Relaxed surfaces of Cu3TaSe3S (R3m)

Miller indices refer to the conventional cell with roughly a = 8.0 Å, c = 9.9 Å. A slab's termination, or an adsorbate's site, needn't be the most stable one. Unless it was free, the lattice is the bulk crystal's, which may come from another functional.

A (10-11) slab (18 Cu, 6 S, 18 Se and 6 Ta atoms), relaxed in r2SCAN with the first 20 atoms held:
48
Lattice="7.8898 0 0 0 8.016 0 0 0 31.7669" pbc="T T F"
Cu 0 1.526 13.072
Cu 3.945 5.534 13.072
Se 0 3.601 14.419
Se 3.945 7.609 14.419
S 3.945 3.748 14.558
S 0 7.756 14.558
Cu 2.007 3.627 15.834
Cu 5.883 3.627 15.834
Cu 1.938 7.635 15.834
Cu 5.952 7.635 15.834
Ta 0 1.641 15.871
Ta 3.945 5.649 15.871
Se 1.999 1.633 17.269
Se 5.89 1.633 17.269
Se 1.945 5.641 17.269
Se 5.944 5.641 17.269
Cu 0 1.651 18.695
Cu 3.945 5.659 18.695
Se 0 3.727 20.041
Se 3.945 7.734 20.041
Cu 3.945 5.435 7.746
Se 0 3.495 8.79
Se 3.945 7.509 8.804
S 3.945 3.598 8.971
S 0 7.593 8.959
Ta 0 1.511 10.175
Cu 1.962 3.539 10.219
Cu 5.928 3.539 10.219
Cu 1.902 7.476 10.232
Cu 5.988 7.476 10.232
Ta 3.945 5.527 10.315
Se 1.986 1.512 11.617
Se 5.904 1.512 11.617
Se 1.938 5.517 11.686
Se 5.952 5.517 11.686
S 0 7.869 20.143
S 3.945 3.88 20.208
Ta 0 1.752 21.445
Cu 1.909 7.712 21.428
Cu 5.981 7.712 21.428
Cu 1.981 3.79 21.466
Cu 5.909 3.79 21.466
Ta 3.945 5.78 21.543
Se 2.027 1.748 22.882
Se 5.862 1.748 22.882
Se 1.938 5.772 22.883
Se 5.952 5.772 22.883
Cu 0 1.772 24.024

A (11-20) slab (9 Cu, 3 S, 9 Se and 3 Ta atoms), relaxed in r2SCAN:
24
Lattice="5.6237 0 0 0.1784 8.014 0 0 0 26.8039" pbc="T T F"
Se 2.421 1.423 7.434
Cu 1.146 3.316 7.791
Ta 0.976 1.328 9.435
Cu 3.799 1.343 9.454
Se 5.195 3.403 9.503
S 5.398 7.536 9.466
Se 2.37 1.299 11.444
Se 2.462 5.334 11.402
Cu 1.028 7.354 11.386
Cu 1.017 3.325 11.47
S 5.35 3.485 13.402
Cu 3.89 5.299 13.402
Ta 1.068 5.367 13.402
Se 5.269 7.348 13.402
Cu 1.017 3.325 15.334
Se 2.37 1.299 15.36
Se 2.462 5.334 15.401
Cu 1.028 7.354 15.418
Cu 3.799 1.343 17.35
Se 5.195 3.403 17.301
S 5.398 7.536 17.338
Ta 0.976 1.328 17.369
Cu 1.146 3.316 19.013
Se 2.421 1.423 19.37

A (10-11) slab (9 Cu, 3 S, 9 Se and 3 Ta atoms), relaxed in r2SCAN with the first 10 atoms held:
24
Lattice="5.6237 0 0 -0.0892 5.623 0 0 0 30.4201" pbc="T T F"
Cu 4.536 1.07 11.725
Se 3.057 2.526 13.072
S 0.096 5.441 13.211
Cu 1.631 1.113 14.487
Ta 4.454 1.151 14.524
Cu 4.447 3.974 14.487
Se 0.238 2.571 15.922
Se 2.968 5.344 15.922
Cu 4.447 1.158 17.348
Se 2.968 2.614 18.695
Se 3.139 2.445 7.511
S 0.197 5.342 7.673
Cu 1.722 1.033 8.886
Ta 4.544 1.063 8.895
Cu 4.529 3.885 8.886
Se 0.319 2.483 10.33
Se 3.056 5.265 10.33
S 0.016 5.519 18.84
Cu 1.548 1.198 20.121
Ta 4.369 1.235 20.119
Cu 4.361 4.056 20.121
Se 0.167 2.669 21.596
Se 2.868 5.414 21.596
Cu 4.356 1.248 22.74

A (21-31) slab (15 Cu, 5 S, 15 Se and 5 Ta atoms), relaxed in r2SCAN with the first 21 atoms held:
40
Lattice="5.6237 0 0 0.2677 12.6517 0 0 0 29.2544" pbc="T T F"
Se 2.477 3.218 11.809
S 5.528 9.714 11.837
Cu 1.087 5.139 12.448
Cu 4.082 11.442 12.404
Ta 1.259 11.492 12.42
Se 5.207 0.733 13.041
Se 2.567 7.042 13.007
Cu 1.177 8.968 13.631
S 5.438 4.677 14.336
Se 2.656 10.832 14.308
Cu 0.998 0.102 14.946
Cu 3.992 6.405 14.903
Ta 1.169 6.455 14.919
Se 2.477 2.004 15.506
Se 5.385 8.348 15.54
Cu 1.087 3.93 16.13
Se 2.567 5.795 16.807
S 5.617 12.291 16.834
Ta 1.08 1.418 17.418
Cu 3.903 1.368 17.401
Cu 1.177 7.716 17.445
Cu 1.142 2.527 7.745
Se 2.533 4.354 7.946
S 5.345 2.044 9.362
Cu 3.912 3.799 9.901
Ta 1.094 3.903 9.916
Cu 1.239 10.268 10.16
Se 2.692 12.074 10.444
Se 5.298 5.731 10.53
Cu 1.009 1.364 11.15
Se 5.304 3.295 18.01
Se 2.646 9.606 17.998
Cu 1.259 11.534 18.637
Se 2.465 0.741 19.261
S 5.501 7.205 19.257
Cu 4.077 8.938 19.88
Ta 1.251 9.021 19.923
Se 5.466 10.863 20.516
Cu 1.336 6.593 20.799
Se 2.688 8.205 21.757

A (02-21) slab (12 Cu, 4 S, 12 Se and 4 Ta atoms), relaxed in r2SCAN with the first 16 atoms held:
32
Lattice="7.8898 0 0 -3.9449 6.9781 0 0 0 26.252" pbc="T T F"
Cu 1.938 0.37 10.736
Cu 5.952 0.37 10.736
Cu 0 3.878 10.679
Se 1.999 2.719 11.51
Se 5.89 2.719 11.51
Se 0 6.193 11.554
S 3.945 6.392 11.589
Ta 0 1.597 12.343
Cu 3.945 6.252 13.909
Cu 2.007 2.744 13.965
Cu 5.883 2.744 13.965
Se -1.945 5.093 14.739
Se 1.945 5.093 14.739
Se 0 1.589 14.783
S 3.945 1.788 14.819
Ta 3.945 3.971 15.573
Se 3.945 3.83 7.151
Cu 3.945 1.647 7.857
Cu -2.048 4.903 7.875
Cu 2.048 4.903 7.875
Se 1.935 0.344 8.278
Se 5.954 0.344 8.278
S 0 4.003 8.362
Ta 0 6.199 9.108
Cu 3.945 1.614 17.132
Cu -1.919 5.148 17.185
Cu 1.919 5.148 17.185
Se 1.986 0.473 18.035
Se 5.903 0.473 18.035
Se 3.945 3.965 18.011
S 0 4.216 18.064
Ta 0 6.338 18.797
